Relaxed surfaces of AlMoTaO6 (Cmmm)

Miller indices refer to the conventional cell with roughly a = 6.5 Å, b = 6.6 Å, c = 8.8 Å. A slab's termination, or an adsorbate's site, needn't be the most stable one. Unless it was free, the lattice is the bulk crystal's, which may come from another functional.

A (100) slab (16 Al, 16 Mo, 96 O and 16 Ta atoms), relaxed in r2SCAN+rVV10:
144
Lattice="10.9487 0 0 -3.0763 10.5077 0 0 0 27.3752" pbc="T T F"
O 4.296 0.815 7.441
O 1.96 2.616 7.383
O -0.425 4.352 7.441
O 8.232 6.069 7.441
O 5.896 7.87 7.383
O 3.511 9.606 7.441
Ta 3.122 1.662 8.549
Ta 0.718 3.464 8.549
O 8.246 3.699 8.547
Al 9.377 5.209 8.548
Ta 7.059 6.916 8.549
Ta 4.654 8.717 8.549
O 1.233 8.953 8.547
Al 2.365 10.463 8.548
O 6.541 1.423 8.648
O -0.472 6.677 8.648
O 1.831 0.136 8.71
O -0.384 1.795 8.71
O 4.353 3.382 8.658
O 2.023 5.128 8.658
O 5.767 5.39 8.71
O 3.552 7.049 8.71
O 8.289 8.636 8.658
O 5.959 10.382 8.658
Mo 8.467 1.787 8.92
Mo 6.348 3.374 8.92
Mo 1.455 7.04 8.92
Mo -0.664 8.628 8.92
Al 3.919 5.231 8.994
Al 7.855 10.485 8.994
O 4.321 0.774 9.997
O 1.98 2.643 10.022
O -0.471 4.365 9.997
O 8.257 6.028 9.997
O 5.916 7.896 10.022
O 3.465 9.619 9.997
O 8.596 1.795 10.791
O 6.32 3.5 10.791
O 3.917 5.229 10.813
O 1.583 7.049 10.791
O -0.692 8.754 10.791
O 7.853 10.482 10.813
Al 1.969 2.628 11.845
Al 5.905 7.882 11.845
Mo 4.445 0.752 11.908
Mo -0.527 4.477 11.908
Mo 8.381 6.006 11.908
Mo 3.409 9.731 11.908
O 2.344 0.731 12.045
O 6.358 1.18 11.964
O 0.043 2.455 12.045
O 3.901 2.785 12.018
O 8.51 4.052 12.028
O 1.576 4.526 12.018
O 6.28 5.985 12.045
O -0.654 6.433 11.964
O 3.979 7.708 12.045
O 7.837 8.038 12.018
O 1.498 9.306 12.028
O 5.513 9.78 12.018
Al 7.433 2.614 12.124
Al 0.421 7.868 12.124
Ta 9.747 0.892 12.187
Ta 5.13 4.351 12.187
Ta 2.735 6.146 12.187
Ta -1.883 9.605 12.187
O 8.536 1.781 13.371
O 6.323 3.438 13.371
O 3.929 5.244 13.436
O 1.523 7.034 13.371
O -0.689 8.692 13.371
O 7.865 10.498 13.436
O 1.975 2.637 13.94
O 5.912 7.891 13.94
O 4.381 0.846 14.004
O -0.419 4.443 14.004
O 8.318 6.1 14.004
O 3.517 9.696 14.004
Ta 3.17 1.735 15.188
Ta 0.775 3.529 15.188
Ta 7.106 6.989 15.188
Ta 4.711 8.783 15.188
Al 5.484 0.013 15.251
O 1.925 0.172 15.331
O -0.376 1.896 15.331
O 8.343 3.829 15.348
Al -1.529 5.266 15.251
O 5.861 5.426 15.331
O 3.561 7.15 15.331
O 1.33 9.082 15.348
O 6.559 1.447 15.411
O 4.328 3.355 15.357
O 2.004 5.096 15.357
O -0.454 6.701 15.411
O 8.264 8.609 15.357
O 5.94 10.35 15.357
Mo 8.472 1.875 15.467
Mo 6.431 3.404 15.467
Al 3.935 5.253 15.531
Mo 1.46 7.128 15.467
Mo -0.581 8.658 15.467
Al 7.872 10.507 15.531
O 4.321 0.831 16.584
O 1.987 2.652 16.563
O -0.416 4.38 16.584
O 8.257 6.085 16.584
O 5.923 7.906 16.563
O 3.52 9.634 16.584
O 8.596 1.853 17.378
O 6.376 3.516 17.378
O 3.924 5.238 17.353
O 1.583 7.107 17.378
O -0.637 8.77 17.378
O 7.861 10.492 17.353
Al 1.985 2.65 18.381
Al 5.922 7.904 18.381
Mo 4.45 0.84 18.455
Mo -0.444 4.507 18.455
Mo 8.386 6.094 18.455
Mo 3.492 9.76 18.455
O 2.352 0.832 18.666
O 6.376 1.204 18.728
O 0.138 2.491 18.666
O 3.881 2.753 18.718
O 1.552 4.498 18.718
O 6.288 6.086 18.666
O -0.636 6.458 18.728
O 4.074 7.745 18.666
O 7.817 8.007 18.718
O 5.488 9.752 18.718
Ta 9.795 0.964 18.826
Al 7.476 2.671 18.827
O 8.607 4.182 18.828
Ta 5.186 4.417 18.826
Ta 2.782 6.218 18.826
Al 0.463 7.925 18.827
O 1.595 9.435 18.828
Ta -1.826 9.671 18.826
O 8.621 1.812 19.934
O 6.329 3.529 19.934
O 1.609 7.066 19.934
O -0.684 8.783 19.934
O 0.008 0.011 19.992
O 3.945 5.265 19.992
